Relaxed crystal structures

HfTi7 (Fm-3m), relaxed in r2SCAN:
{"group": "Fm-3m", "cell": {"a": 8.33}, "sites": [["Hf", "4a", 0, 0, 0], ["Ti", "4b", 0.5, 0.5, 0.5], ["Ti", "24d", 0, 0.25, 0.25]]}

Ti8C (Fm-3m), relaxed in r2SCAN:
{"group": "Fm-3m", "cell": {"a": 8.332}, "sites": [["C", "4a", 0, 0, 0], ["Ti", "8c", 0.25, 0.25, 0.25], ["Ti", "24e", 0.2557, 0, 0]]}

Ti3C (P63/mmc), relaxed in r2SCAN:
{"group": "P6_3/mmc", "cell": {"a": 3.015, "c": 14.492}, "sites": [["C", "2a", 0, 0, 0], ["Ti", "4f", "1/3", "2/3", 0.0823], ["Ti", "2d", "1/3", "2/3", 0.75]]}

Ti2C (Pn-3m), relaxed in r2SCAN:
{"group": "Pn-3m", "origin": 2, "cell": {"a": 4.552}, "sites": [["C", "2a", 0.25, 0.25, 0.25], ["Ti", "4b", 0, 0, 0]]}

HfTiC (P4/mmm), relaxed in r2SCAN:
{"group": "P4/mmm", "cell": {"a": 3.261, "c": 4.176}, "sites": [["Hf", "1a", 0, 0, 0], ["Ti", "1d", 0.5, 0.5, 0.5], ["C", "1c", 0.5, 0.5, 0]]}

Ti2C (P42/nnm), no spin, relaxed in r2SCAN:
{"group": "P4_2/nnm", "origin": 2, "cell": {"a": 5.398, "c": 2.827}, "sites": [["Ti", "4e", 0, 0, 0.5], ["C", "2a", 0.25, 0.75, 0.25]]}
